Relaxed structures from a DFT study of Rh(acac)(CO)2 adsorbed on Rh(111)

They can include metastable forms and reference structures, such as a clean host or a free molecule. Learned potentials proposed many of the starting structures, and made any amorphous part.

A slab (C7H7O4Rh101), relaxed in rev-vdW-DF2 with the first 50 atoms held:
119
Lattice="13.4753 0 0 -6.7377 11.67 0 0 0 25" pbc="T T F"
Rh 0 1.556 6
Rh 2.695 1.556 6
Rh 5.39 1.556 6
Rh 8.085 1.556 6
Rh 10.78 1.556 6
Rh -1.347 3.89 6
Rh 1.348 3.89 6
Rh 4.043 3.89 6
Rh 6.738 3.89 6
Rh 9.433 3.89 6
Rh -2.695 6.224 6
Rh 0 6.224 6
Rh 2.695 6.224 6
Rh 5.39 6.224 6
Rh 8.085 6.224 6
Rh -4.043 8.558 6
Rh -1.347 8.558 6
Rh 1.348 8.558 6
Rh 4.043 8.558 6
Rh 6.738 8.558 6
Rh -5.39 10.892 6
Rh -2.695 10.892 6
Rh 0 10.892 6
Rh 2.695 10.892 6
Rh 5.39 10.892 6
Rh 1.348 0.778 8.2
Rh 4.043 0.778 8.2
Rh 6.738 0.778 8.2
Rh 9.433 0.778 8.2
Rh 12.128 0.778 8.2
Rh 0 3.112 8.2
Rh 2.695 3.112 8.2
Rh 5.39 3.112 8.2
Rh 8.085 3.112 8.2
Rh 10.78 3.112 8.2
Rh -1.347 5.446 8.2
Rh 1.348 5.446 8.2
Rh 4.043 5.446 8.2
Rh 6.738 5.446 8.2
Rh 9.433 5.446 8.2
Rh -2.695 7.78 8.2
Rh 0 7.78 8.2
Rh 2.695 7.78 8.2
Rh 5.39 7.78 8.2
Rh 8.085 7.78 8.2
Rh -4.043 10.114 8.2
Rh -1.347 10.114 8.2
Rh 1.348 10.114 8.2
Rh 4.043 10.114 8.2
Rh 6.738 10.114 8.2
Rh 2.698 9.336 10.345
Rh 4.051 11.669 10.342
Rh -1.343 2.332 10.354
Rh 1.346 2.325 10.361
Rh 4.047 2.326 10.359
Rh 6.742 2.327 10.351
Rh 9.432 2.326 10.366
Rh -2.692 4.667 10.356
Rh 0.006 4.672 10.354
Rh 2.698 4.677 10.357
Rh 5.391 4.67 10.358
Rh 8.087 4.666 10.356
Rh -4.041 7.003 10.356
Rh -1.342 7.009 10.361
Rh 1.354 7.033 10.396
Rh 4.046 7.023 10.389
Rh 6.734 7.008 10.361
Rh -2.688 9.339 10.358
Rh 5.387 9.34 10.376
Rh 8.08 9.339 10.359
Rh 0.009 9.354 10.396
Rh -4.044 11.668 10.364
Rh -1.326 11.657 10.382
Rh 1.349 11.666 10.367
Rh 6.71 11.653 10.407
Rh 2.703 10.926 12.424
Rh 0.013 1.573 12.538
Rh 2.703 1.556 12.528
Rh 5.386 1.563 12.522
Rh 8.098 1.566 12.534
Rh 10.803 1.586 12.521
Rh -1.339 3.897 12.526
Rh 1.354 3.881 12.527
Rh 4.049 3.873 12.527
Rh 6.75 3.883 12.526
Rh 9.436 3.894 12.524
Rh -2.693 6.214 12.526
Rh 0.001 6.205 12.529
Rh 2.692 6.177 12.53
Rh 5.416 6.182 12.526
Rh 8.097 6.215 12.526
Rh -1.37 8.538 12.524
Rh 6.776 8.55 12.524
Rh -4.037 8.552 12.525
Rh -5.368 10.888 12.538
Rh -2.696 10.889 12.528
Rh 1.355 8.535 12.597
Rh 4.069 8.48 12.676
Rh 0.02 10.903 12.771
Rh 5.407 10.917 12.772
C 4.21 8.258 14.596
O 1.476 9.252 14.724
Rh 3.476 10.152 14.675
C 5.333 10.973 14.741
C 0.365 9.991 14.824
H -0.971 8.279 14.902
C 0.36 11.436 14.886
H 6.13 0.196 15.167
C 8.206 0.601 15.335
C -0.811 9.249 15.414
H -1.736 9.838 15.381
O 9.408 0.221 15.489
H 6.954 2.372 15.467
O 4.495 7.567 15.507
O 5.982 11.308 15.665
H 8.708 2.647 15.756
C 7.87 1.954 15.906
H -0.571 9.011 16.466
H 7.718 1.837 16.994

A slab (C7H7O4Rh101), relaxed in rev-vdW-DF2 with the first 50 atoms held:
119
Lattice="13.4753 0 0 -6.7377 11.67 0 0 0 25" pbc="T T F"
Rh 0 1.556 6
Rh 2.695 1.556 6
Rh 5.39 1.556 6
Rh 8.085 1.556 6
Rh 10.78 1.556 6
Rh -1.347 3.89 6
Rh 1.348 3.89 6
Rh 4.043 3.89 6
Rh 6.738 3.89 6
Rh 9.433 3.89 6
Rh -2.695 6.224 6
Rh 0 6.224 6
Rh 2.695 6.224 6
Rh 5.39 6.224 6
Rh 8.085 6.224 6
Rh -4.043 8.558 6
Rh -1.347 8.558 6
Rh 1.348 8.558 6
Rh 4.043 8.558 6
Rh 6.738 8.558 6
Rh -5.39 10.892 6
Rh -2.695 10.892 6
Rh 0 10.892 6
Rh 2.695 10.892 6
Rh 5.39 10.892 6
Rh 1.348 0.778 8.2
Rh 4.043 0.778 8.2
Rh 6.738 0.778 8.2
Rh 9.433 0.778 8.2
Rh 12.128 0.778 8.2
Rh 0 3.112 8.2
Rh 2.695 3.112 8.2
Rh 5.39 3.112 8.2
Rh 8.085 3.112 8.2
Rh 10.78 3.112 8.2
Rh -1.347 5.446 8.2
Rh 1.348 5.446 8.2
Rh 4.043 5.446 8.2
Rh 6.738 5.446 8.2
Rh 9.433 5.446 8.2
Rh -2.695 7.78 8.2
Rh 0 7.78 8.2
Rh 2.695 7.78 8.2
Rh 5.39 7.78 8.2
Rh 8.085 7.78 8.2
Rh -4.043 10.114 8.2
Rh -1.347 10.114 8.2
Rh 1.348 10.114 8.2
Rh 4.043 10.114 8.2
Rh 6.738 10.114 8.2
Rh 0.005 0.007 10.35
Rh -0.004 4.675 10.344
Rh 2.695 4.67 10.344
Rh 2.695 0.024 10.384
Rh 5.385 0.004 10.358
Rh 8.084 0 10.356
Rh 10.782 0.002 10.356
Rh -1.341 2.338 10.365
Rh 1.353 2.338 10.365
Rh 4.022 2.334 10.396
Rh 6.73 2.336 10.361
Rh 9.432 2.338 10.356
Rh -2.696 4.673 10.356
Rh 5.362 4.658 10.397
Rh 8.079 4.67 10.354
Rh -4.035 7.005 10.362
Rh -1.319 6.987 10.406
Rh 1.346 6.998 10.374
Rh 4.022 6.995 10.39
Rh 6.73 6.999 10.357
Rh -5.385 9.345 10.357
Rh -2.692 9.337 10.363
Rh -0.001 9.329 10.359
Rh 2.692 9.33 10.361
Rh 5.389 9.336 10.356
Rh 1.318 3.88 12.424
Rh 5.417 1.547 12.52
Rh -0.015 1.559 12.532
Rh 8.094 1.559 12.524
Rh 10.776 1.555 12.523
Rh -1.38 3.888 12.523
Rh 6.753 3.899 12.526
Rh 9.424 3.89 12.528
Rh -2.713 6.225 12.537
Rh 5.432 6.247 12.53
Rh 8.09 6.231 12.526
Rh -4.044 8.561 12.528
Rh -1.351 8.579 12.538
Rh 1.339 8.598 12.528
Rh 4.067 8.602 12.529
Rh 6.749 8.572 12.528
Rh -5.395 10.881 12.525
Rh -2.694 10.889 12.527
Rh 0.003 10.897 12.525
Rh 2.699 10.904 12.527
Rh 5.394 10.903 12.525
Rh 4.057 3.907 12.599
Rh 2.751 6.285 12.675
Rh 2.677 1.565 12.771
Rh -0.03 6.221 12.768
C 2.863 6.53 14.594
O 3.372 3.666 14.724
Rh 1.59 4.946 14.673
C -0.049 6.143 14.738
C 3.291 2.334 14.825
C 2.044 1.605 14.888
H 5.441 2.039 14.896
H 2.156 0.553 15.171
C 0.765 2.146 15.335
H 4.479 0.594 15.377
C 4.524 1.69 15.411
H 13.333 0.176 15.464
O 0.491 3.377 15.487
O 3.317 7.124 15.505
O -0.666 6.543 15.658
H 12.22 1.557 15.764
C -0.237 1.177 15.907
H 4.614 2.016 16.464
H -0.053 1.1 16.994

A slab (C7H7O4Rh101), relaxed in rev-vdW-DF2 with the first 50 atoms held:
119
Lattice="13.4753 0 0 -6.7377 11.67 0 0 0 25" pbc="T T F"
Rh 0 1.556 6
Rh 2.695 1.556 6
Rh 5.39 1.556 6
Rh 8.085 1.556 6
Rh 10.78 1.556 6
Rh -1.347 3.89 6
Rh 1.348 3.89 6
Rh 4.043 3.89 6
Rh 6.738 3.89 6
Rh 9.433 3.89 6
Rh -2.695 6.224 6
Rh 0 6.224 6
Rh 2.695 6.224 6
Rh 5.39 6.224 6
Rh 8.085 6.224 6
Rh -4.043 8.558 6
Rh -1.347 8.558 6
Rh 1.348 8.558 6
Rh 4.043 8.558 6
Rh 6.738 8.558 6
Rh -5.39 10.892 6
Rh -2.695 10.892 6
Rh 0 10.892 6
Rh 2.695 10.892 6
Rh 5.39 10.892 6
Rh 1.348 0.778 8.2
Rh 4.043 0.778 8.2
Rh 6.738 0.778 8.2
Rh 9.433 0.778 8.2
Rh 12.128 0.778 8.2
Rh 0 3.112 8.2
Rh 2.695 3.112 8.2
Rh 5.39 3.112 8.2
Rh 8.085 3.112 8.2
Rh 10.78 3.112 8.2
Rh -1.347 5.446 8.2
Rh 1.348 5.446 8.2
Rh 4.043 5.446 8.2
Rh 6.738 5.446 8.2
Rh 9.433 5.446 8.2
Rh -2.695 7.78 8.2
Rh 0 7.78 8.2
Rh 2.695 7.78 8.2
Rh 5.39 7.78 8.2
Rh 8.085 7.78 8.2
Rh -4.043 10.114 8.2
Rh -1.347 10.114 8.2
Rh 1.348 10.114 8.2
Rh 4.043 10.114 8.2
Rh 6.738 10.114 8.2
Rh 4.046 7.002 10.345
Rh 5.398 9.335 10.342
Rh -1.344 2.333 10.356
Rh 1.354 2.338 10.354
Rh 4.046 2.343 10.357
Rh 6.739 2.335 10.358
Rh 9.434 2.332 10.356
Rh -2.693 4.669 10.356
Rh 0.005 4.675 10.361
Rh 2.701 4.698 10.396
Rh 5.394 4.688 10.389
Rh 8.081 4.674 10.361
Rh -1.34 7.005 10.358
Rh 1.357 7.02 10.396
Rh 6.735 7.006 10.376
Rh 9.428 7.005 10.359
Rh -2.696 9.333 10.364
Rh 0.022 9.322 10.383
Rh 2.696 9.332 10.367
Rh 8.058 9.319 10.407
Rh -6.733 11.668 10.354
Rh -4.044 11.661 10.361
Rh -1.343 11.662 10.359
Rh 1.352 11.663 10.351
Rh 4.042 11.661 10.366
Rh 4.051 8.592 12.425
Rh 2.701 1.547 12.527
Rh 5.397 1.539 12.527
Rh 8.097 1.549 12.526
Rh 0.009 1.563 12.526
Rh 10.784 1.56 12.524
Rh 4.04 3.842 12.53
Rh 6.764 3.848 12.526
Rh -1.346 3.88 12.526
Rh 1.349 3.87 12.529
Rh 9.444 3.881 12.526
Rh -2.69 6.217 12.525
Rh -0.022 6.204 12.524
Rh 8.124 6.215 12.524
Rh -4.021 8.554 12.538
Rh -1.348 8.555 12.528
Rh -5.377 10.909 12.538
Rh -2.688 10.892 12.529
Rh -0.003 10.899 12.523
Rh 2.707 10.902 12.534
Rh 5.413 10.922 12.521
Rh 2.703 6.201 12.597
Rh 5.417 6.146 12.676
Rh 1.367 8.568 12.771
Rh 6.754 8.583 12.772
C 5.559 5.923 14.595
O 2.825 6.915 14.722
Rh 4.825 7.817 14.675
C 6.682 8.635 14.742
C 1.713 7.653 14.823
H 0.377 5.942 14.896
C 1.709 9.099 14.888
H 0.741 9.529 15.169
C 2.817 9.933 15.338
C 0.538 6.91 15.411
H -0.387 7.5 15.382
H 8.298 0.03 15.476
O 5.845 5.232 15.507
O 4.019 9.553 15.493
O 7.335 8.965 15.665
H 10.053 0.311 15.751
C 2.481 11.286 15.908
H 0.78 6.669 16.462
H 2.338 11.171 16.998

A slab (C7H7O4Rh101), relaxed in rev-vdW-DF2 with the first 50 atoms held:
119
Lattice="13.4753 0 0 -6.7377 11.67 0 0 0 25" pbc="T T F"
Rh 0 1.556 6
Rh 2.695 1.556 6
Rh 5.39 1.556 6
Rh 8.085 1.556 6
Rh 10.78 1.556 6
Rh -1.347 3.89 6
Rh 1.348 3.89 6
Rh 4.043 3.89 6
Rh 6.738 3.89 6
Rh 9.433 3.89 6
Rh -2.695 6.224 6
Rh 0 6.224 6
Rh 2.695 6.224 6
Rh 5.39 6.224 6
Rh 8.085 6.224 6
Rh -4.043 8.558 6
Rh -1.347 8.558 6
Rh 1.348 8.558 6
Rh 4.043 8.558 6
Rh 6.738 8.558 6
Rh -5.39 10.892 6
Rh -2.695 10.892 6
Rh 0 10.892 6
Rh 2.695 10.892 6
Rh 5.39 10.892 6
Rh 1.348 0.778 8.2
Rh 4.043 0.778 8.2
Rh 6.738 0.778 8.2
Rh 9.433 0.778 8.2
Rh 12.128 0.778 8.2
Rh 0 3.112 8.2
Rh 2.695 3.112 8.2
Rh 5.39 3.112 8.2
Rh 8.085 3.112 8.2
Rh 10.78 3.112 8.2
Rh -1.347 5.446 8.2
Rh 1.348 5.446 8.2
Rh 4.043 5.446 8.2
Rh 6.738 5.446 8.2
Rh 9.433 5.446 8.2
Rh -2.695 7.78 8.2
Rh 0 7.78 8.2
Rh 2.695 7.78 8.2
Rh 5.39 7.78 8.2
Rh 8.085 7.78 8.2
Rh -4.043 10.114 8.2
Rh -1.347 10.114 8.2
Rh 1.348 10.114 8.2
Rh 4.043 10.114 8.2
Rh 6.738 10.114 8.2
Rh 2.693 0.004 10.351
Rh 5.395 0.002 10.356
Rh -1.341 2.321 10.373
Rh 1.321 2.32 10.405
Rh 4.035 2.336 10.359
Rh 6.743 2.333 10.359
Rh 9.447 2.325 10.368
Rh -2.688 4.661 10.36
Rh 0.002 4.662 10.36
Rh 2.695 4.669 10.362
Rh 5.386 4.673 10.358
Rh 8.088 4.665 10.355
Rh -4.04 6.999 10.358
Rh -1.344 7 10.358
Rh 1.353 7.005 10.359
Rh 4.043 7.019 10.374
Rh 6.736 7.001 10.354
Rh -5.391 9.339 10.355
Rh -2.692 9.336 10.356
Rh 0.007 9.338 10.357
Rh 2.707 9.335 10.378
Rh 5.388 9.335 10.359
Rh 1.358 11.665 10.37
Rh 4.039 11.658 10.387
Rh 6.731 11.666 10.378
Rh 2.731 1.558 12.528
Rh 5.395 1.562 12.525
Rh 8.08 1.575 12.519
Rh 10.749 1.583 12.529
Rh -1.337 3.908 12.534
Rh 1.367 3.921 12.54
Rh 4.053 3.897 12.53
Rh 6.736 3.897 12.531
Rh 9.426 3.9 12.522
Rh -2.691 6.225 12.525
Rh 0.003 6.222 12.531
Rh 2.705 6.239 12.533
Rh 5.394 6.227 12.526
Rh 8.092 6.218 12.526
Rh 1.329 8.532 12.522
Rh 6.77 8.528 12.515
Rh -4.027 8.553 12.524
Rh -1.346 8.556 12.527
Rh -5.348 10.869 12.513
Rh -2.683 10.889 12.526
Rh -0.015 10.895 12.518
Rh 5.416 10.861 12.514
Rh 4.077 8.601 12.688
Rh 2.638 10.885 12.65
Rh 0.041 1.553 12.787
C 0.426 1.269 14.632
C 4.236 9.621 14.642
O 5.236 10.583 14.563
C 2.848 10.147 14.682
H 2.108 9.345 14.831
Rh 11.794 0.996 14.874
C 11.663 2.764 15.338
H 0.36 10.801 15.316
H 5.594 8.12 15.413
C 2.462 11.34 15.405
O 1.17 1.19 15.541
H 3.863 7.71 15.607
C 4.597 8.527 15.629
O 9.984 0.594 15.801
H 7.432 0.833 15.784
O -1.915 3.827 15.778
C 1.036 11.464 15.875
H 4.612 8.96 16.647
H 1 11.189 16.943
